Relaxed structures: Im-3m Ta(110) on R3m GeTe(11-20)

13 cells of Ta(110) on 4 of GeTe(11-20), with [2-2-1] along [4-40-1]; the film is strained by +4.5% and −0.5% in the plane and −1.9% along its normal. The learned potential PET-MAD placed the film on the substrate, for up to three pairs of terminations. DFT then relaxed up to 6 Å on each side of the interface, with the rest of the substrate held and the rest of the film rigid, and the same atoms of each slab alone.

The interface (Ge44Ta65Te44), relaxed in r2SCAN+rVV10:
153
Lattice="-8.358 6.0019 0 -8.92 -6.0019 0 0 0 46.08" pbc="T T F"
Te -9.135 -3.241 6.92
Te -13.173 2.761 6.92
Te -8.854 2.761 6.92
Te -4.534 2.761 6.92
Ge -13.258 0.068 7.19
Ge -8.939 0.068 7.19
Ge -4.619 0.068 7.19
Ge -0.3 0.068 7.19
Ge -11.16 -3.065 8.801
Ge -6.84 -3.065 8.801
Ge -10.879 2.937 8.801
Ge -6.559 2.937 8.801
Te -15.475 -0.219 8.994
Te -11.156 -0.219 8.994
Te -6.836 -0.219 8.994
Te -2.517 -0.219 8.994
Te -9.098 -3.207 11.187
Te -4.778 -3.207 11.187
Te -8.817 2.794 11.187
Te -4.497 2.795 11.187
Ge -9.007 -5.924 11.266
Ge -13.045 0.078 11.266
Ge -8.726 0.078 11.266
Ge -4.406 0.078 11.266
Ge -10.958 -3.014 13.25
Ge -6.638 -3.014 13.25
Te -15.426 -0.207 13.25
Te -11.106 -0.207 13.25
Te -6.787 -0.207 13.25
Te -2.467 -0.207 13.25
Ge -10.677 2.988 13.25
Ge -6.358 2.988 13.25
Te -9.087 -3.208 15.339
Te -4.768 -3.208 15.339
Ge -12.977 -0.013 15.339
Ge -8.658 -0.013 15.339
Ge -4.338 -0.013 15.339
Ge -0.019 -0.013 15.339
Te -8.806 2.794 15.339
Te -4.487 2.794 15.339
Ge -10.958 -3.014 17.427
Ge -6.638 -3.014 17.427
Te -15.426 -0.207 17.427
Te -11.106 -0.207 17.427
Te -6.787 -0.207 17.427
Te -2.467 -0.207 17.427
Ge -10.677 2.988 17.427
Ge -6.358 2.988 17.427
Te -9.087 -3.208 19.515
Te -4.768 -3.208 19.515
Ge -12.977 -0.013 19.515
Ge -8.658 -0.013 19.515
Ge -4.338 -0.013 19.515
Ge -0.019 -0.013 19.515
Te -8.806 2.794 19.515
Te -4.487 2.794 19.515
Ge -10.958 -3.014 21.604
Ge -6.638 -3.014 21.604
Te -15.426 -0.207 21.604
Te -11.106 -0.207 21.604
Te -6.787 -0.207 21.604
Te -2.467 -0.207 21.604
Ge -10.677 2.988 21.604
Ge -6.358 2.988 21.604
Te -9.076 -3.192 23.687
Ge -12.922 -0.051 23.692
Ge -8.917 0.033 23.732
Ge -4.313 -0.028 23.722
Te -8.814 2.833 23.676
Ge -0.286 0 23.805
Te -13.152 2.733 23.782
Te -4.476 2.763 23.87
Ge -10.851 3.12 25.462
Ge -11.019 -2.852 25.574
Te -10.96 -0.114 25.616
Te -6.954 -0.239 25.666
Te -2.433 -0.155 25.726
Te -15.747 -0.374 25.928
Ge -6.191 2.347 26.102
Ge -6.426 -3.777 26.162
Te -4.628 -1.852 27.943
Te -8.908 -2.845 27.998
Ge -13.2 1.325 28.008
Te -12.774 -1.641 28.122
Te -9.392 2.707 28.067
Ge -5.006 1.45 28.193
Ge -16.947 -0.149 28.287
Ge -7.411 0.207 28.277
Ta -6.063 -3.549 30.145
Ta -11.611 3.202 30.12
Ta -8.79 -4.487 30.231
Ta -10.705 -2.16 30.162
Ta -7.988 -1.331 30.215
Ta -15.119 -0.796 30.162
Ta -5.27 -0.392 30.178
Ta -12.452 0.167 30.236
Ta -2.549 0.557 30.175
Ta -9.764 0.923 30.173
Ta -7.1 2.05 30.169
Ta -8.939 4.316 30.21
Ta -4.431 2.844 30.317
Ta -11.046 -3.845 32.431
Ta -5.637 -1.984 32.422
Ta -2.918 -1.056 32.385
Ta -7.526 0.357 32.442
Ta -14.801 0.811 32.438
Ta -9.394 2.645 32.418
Ta -6.705 3.582 32.439
Ta -8.334 -2.897 32.474
Ta -12.92 -1.497 32.486
Ta -10.228 -0.58 32.465
Ta -0.233 -0.12 32.467
Ta -4.82 1.224 32.477
Ta -12.09 1.749 32.467
Ta -8.737 -4.51 34.719
Ta -6.036 -3.586 34.719
Ta -10.623 -2.201 34.719
Ta -7.921 -1.278 34.719
Ta -15.21 -0.816 34.719
Ta -5.22 -0.355 34.719
Ta -12.508 0.107 34.719
Ta -2.519 0.569 34.719
Ta -9.807 1.031 34.719
Ta -7.106 1.954 34.719
Ta -4.404 2.877 34.719
Ta -11.692 3.339 34.719
Ta -8.991 4.262 34.719
Ta -11.029 -3.818 37.044
Ta -8.328 -2.894 37.044
Ta -5.626 -1.971 37.044
Ta -12.915 -1.509 37.044
Ta -2.925 -1.048 37.044
Ta -10.213 -0.586 37.044
Ta -0.224 -0.124 37.044
Ta -7.512 0.337 37.044
Ta -14.8 0.799 37.044
Ta -4.81 1.261 37.044
Ta -12.099 1.722 37.044
Ta -9.397 2.646 37.044
Ta -6.696 3.569 37.044
Ta -8.732 -4.512 39.199
Ta -6.031 -3.588 39.199
Ta -10.618 -2.203 39.199
Ta -7.917 -1.28 39.199
Ta -15.205 -0.818 39.199
Ta -5.215 -0.357 39.199
Ta -12.504 0.105 39.199
Ta -2.514 0.567 39.199
Ta -9.802 1.028 39.199
Ta -7.101 1.952 39.199
Ta -4.399 2.875 39.199
Ta -11.688 3.337 39.199
Ta -8.986 4.26 39.199

The strained slab of Im-3m Ta(110) alone (Ta65), relaxed in r2SCAN+rVV10:
65
Lattice="-8.358 6.0019 0 -8.92 -6.0019 0 0 0 22.4" pbc="T T F"
Ta -8.731 -4.513 6.742
Ta -6.03 -3.591 6.742
Ta -10.617 -2.206 6.741
Ta -7.916 -1.282 6.742
Ta -15.204 -0.819 6.742
Ta -5.214 -0.359 6.741
Ta -12.502 0.102 6.742
Ta -2.513 0.565 6.742
Ta -9.801 1.028 6.742
Ta -7.1 1.949 6.742
Ta -4.398 2.874 6.742
Ta -11.686 3.336 6.742
Ta -8.985 4.257 6.742
Ta -11.024 -3.821 8.916
Ta -8.323 -2.898 8.916
Ta -5.622 -1.974 8.915
Ta -12.91 -1.513 8.916
Ta -2.92 -1.051 8.916
Ta -10.209 -0.59 8.915
Ta -0.219 -0.128 8.915
Ta -7.507 0.334 8.915
Ta -14.795 0.796 8.915
Ta -4.806 1.257 8.915
Ta -12.094 1.719 8.915
Ta -9.392 2.642 8.916
Ta -6.691 3.566 8.915
Ta -8.732 -4.514 11.2
Ta -6.031 -3.59 11.2
Ta -10.618 -2.205 11.2
Ta -7.916 -1.282 11.2
Ta -15.205 -0.82 11.2
Ta -5.215 -0.359 11.2
Ta -12.503 0.103 11.2
Ta -2.514 0.565 11.2
Ta -9.802 1.027 11.2
Ta -7.101 1.95 11.2
Ta -4.399 2.873 11.2
Ta -11.687 3.335 11.2
Ta -8.986 4.258 11.2
Ta -11.024 -3.822 13.525
Ta -8.323 -2.898 13.525
Ta -5.621 -1.975 13.525
Ta -12.91 -1.513 13.525
Ta -2.92 -1.052 13.525
Ta -10.208 -0.59 13.525
Ta -0.219 -0.128 13.525
Ta -7.507 0.333 13.525
Ta -14.795 0.795 13.525
Ta -4.805 1.257 13.525
Ta -12.094 1.718 13.525
Ta -9.392 2.642 13.525
Ta -6.691 3.565 13.525
Ta -8.727 -4.516 15.681
Ta -6.026 -3.592 15.681
Ta -10.613 -2.207 15.681
Ta -7.912 -1.284 15.681
Ta -15.2 -0.822 15.681
Ta -5.21 -0.361 15.681
Ta -12.499 0.101 15.681
Ta -2.509 0.563 15.681
Ta -9.797 1.024 15.681
Ta -7.096 1.948 15.681
Ta -4.394 2.871 15.681
Ta -11.683 3.333 15.681
Ta -8.981 4.256 15.681
